Relaxed structures: Cmc21 Si2N2O(110) on P63/mmc InSe(0001)

4 cells of Si2N2O(110) on 7 of InSe(0001), with [1-14] along [5-4-10]; the film is strained by +2.1% and −4.9% in the plane and +0.1% along its normal. The learned potential PET-MAD placed the film on the substrate, for up to three pairs of terminations. DFT then relaxed up to 6 Å on each side of the interface, with the rest of the substrate held and the rest of the film rigid, and the same atoms of each slab alone.

The strained slab of Cmc21 Si2N2O(110) alone (64 N, 32 O and 64 Si atoms), relaxed in r2SCAN+rVV10:
160
Lattice="-2.0128 10.4589 0 -8.0513 -6.9726 0 0 0 30.24" pbc="T T F"
N -4.134 -1.12 6.529
N -9.166 0.623 6.529
N -2.625 3.238 6.529
N -7.656 4.981 6.529
Si -4.986 -2.411 6.945
Si -3.476 1.946 6.944
Si -8.508 3.69 6.945
Si -1.966 6.304 6.944
O -6.579 -2.476 7.073
O -0.037 0.139 7.073
O -5.069 1.882 7.073
O -3.56 6.24 7.073
N -2.619 0.757 7.757
N -7.651 2.5 7.757
N -1.11 5.115 7.757
N -6.142 6.858 7.757
Si -3.374 -0.753 7.977
Si -8.406 0.99 7.977
Si -1.865 3.605 7.977
Si -6.896 5.348 7.977
Si -7.515 -1.728 8.216
Si -0.974 0.887 8.216
Si -6.005 2.629 8.216
Si -4.496 6.987 8.216
N -7.147 -0.102 8.5
N -0.606 2.513 8.5
N -5.638 4.255 8.5
N -4.128 8.614 8.5
O -6.006 -4.988 9.195
O -4.497 -0.63 9.195
O -9.529 1.113 9.195
O -2.987 3.728 9.195
Si -7.371 -4.219 9.638
Si -5.862 0.139 9.638
Si -4.352 4.498 9.638
Si -2.843 8.855 9.638
N -7.197 -2.527 9.696
N -0.655 0.088 9.696
N -5.687 1.831 9.696
N -4.177 6.189 9.696
N -7.817 -4.754 11.205
N -6.308 -0.396 11.205
N -4.798 3.962 11.205
N -3.288 8.32 11.205
Si -7.201 -1.832 11.266
Si -0.659 0.782 11.266
Si -5.691 2.526 11.266
Si -4.181 6.884 11.266
O -8.731 -1.621 11.768
O -2.19 0.994 11.768
O -7.222 2.737 11.768
O -5.712 7.095 11.768
N -6.342 -2.829 12.378
N -4.832 1.528 12.378
N -9.864 3.272 12.378
N -3.322 5.886 12.378
Si -7.096 -4.313 12.702
Si -5.586 0.045 12.702
Si -4.076 4.403 12.702
Si -2.567 8.761 12.702
Si -4.701 -2.704 12.868
Si -3.191 1.653 12.868
Si -8.223 3.397 12.868
Si -1.681 6.011 12.868
N -4.376 -1.073 13.192
N -9.408 0.671 13.192
N -2.867 3.285 13.192
N -7.899 5.028 13.192
O -8.285 -4.209 13.81
O -6.775 0.149 13.81
O -5.266 4.507 13.81
O -3.756 8.864 13.81
Si -3.087 -0.823 14.31
Si -8.119 0.92 14.31
Si -1.577 3.535 14.31
Si -6.609 5.278 14.31
N -4.425 -3.497 14.369
N -2.916 0.86 14.369
N -7.948 2.604 14.369
N -1.406 5.218 14.369
Si -4.415 -2.801 15.932
N -3.516 -1.369 15.875
N -8.548 0.375 15.875
Si -2.905 1.556 15.932
N -2.006 2.989 15.875
Si -7.937 3.3 15.932
N -7.038 4.732 15.875
Si -1.396 5.914 15.932
O -5.946 -2.586 16.44
O -4.437 1.772 16.44
O -9.469 3.515 16.44
O -2.927 6.13 16.44
N -8.589 -2.051 17.051
N -2.047 0.564 17.051
N -7.079 2.307 17.051
N -5.569 6.665 17.051
Si -2.801 -0.92 17.374
Si -7.833 0.823 17.374
Si -1.291 3.438 17.374
Si -6.323 5.181 17.374
Si -6.947 -1.926 17.541
Si -0.406 0.689 17.541
Si -5.438 2.432 17.541
Si -3.928 6.79 17.541
N -8.133 -4.652 17.864
N -6.623 -0.294 17.864
N -5.114 4.064 17.864
N -3.604 8.421 17.864
O -3.99 -0.816 18.482
O -9.022 0.927 18.482
O -2.48 3.542 18.482
O -7.512 5.285 18.482
Si -6.841 -4.4 18.976
N -6.652 -2.72 19.035
Si -5.331 -0.042 18.976
N -5.142 1.638 19.035
Si -3.822 4.316 18.976
N -3.632 5.996 19.035
Si -2.312 8.674 18.976
N -2.123 10.354 19.035
N -7.277 -4.943 20.542
N -5.767 -0.585 20.542
N -4.257 3.773 20.542
N -2.748 8.131 20.542
Si -6.667 -2.024 20.601
Si -0.125 0.59 20.601
Si -5.157 2.333 20.601
Si -3.648 6.691 20.601
O -8.216 -1.803 21.054
O -1.674 0.812 21.054
O -6.706 2.555 21.054
O -5.197 6.913 21.054
N -5.801 -3.009 21.731
N -4.292 1.349 21.731
N -9.324 3.092 21.731
N -2.782 5.707 21.731
Si -6.521 -4.513 22.017
Si -5.012 -0.155 22.017
Si -3.502 4.203 22.017
Si -1.993 8.561 22.017
Si -4.144 -2.928 22.261
Si -2.635 1.43 22.261
Si -7.667 3.173 22.261
Si -1.125 5.788 22.261
N -3.797 -1.275 22.463
N -8.829 0.468 22.463
N -2.287 3.083 22.463
N -7.319 4.826 22.463
O -7.724 -4.514 23.156
O -6.215 -0.156 23.156
O -4.705 4.202 23.156
O -3.196 8.56 23.156
Si -2.395 -0.863 23.281
Si -7.427 0.88 23.281
Si -0.885 3.495 23.281
Si -5.918 5.238 23.281
N -8.814 -1.938 23.715
N -2.272 0.676 23.715
N -7.305 2.419 23.715
N -5.795 6.777 23.715
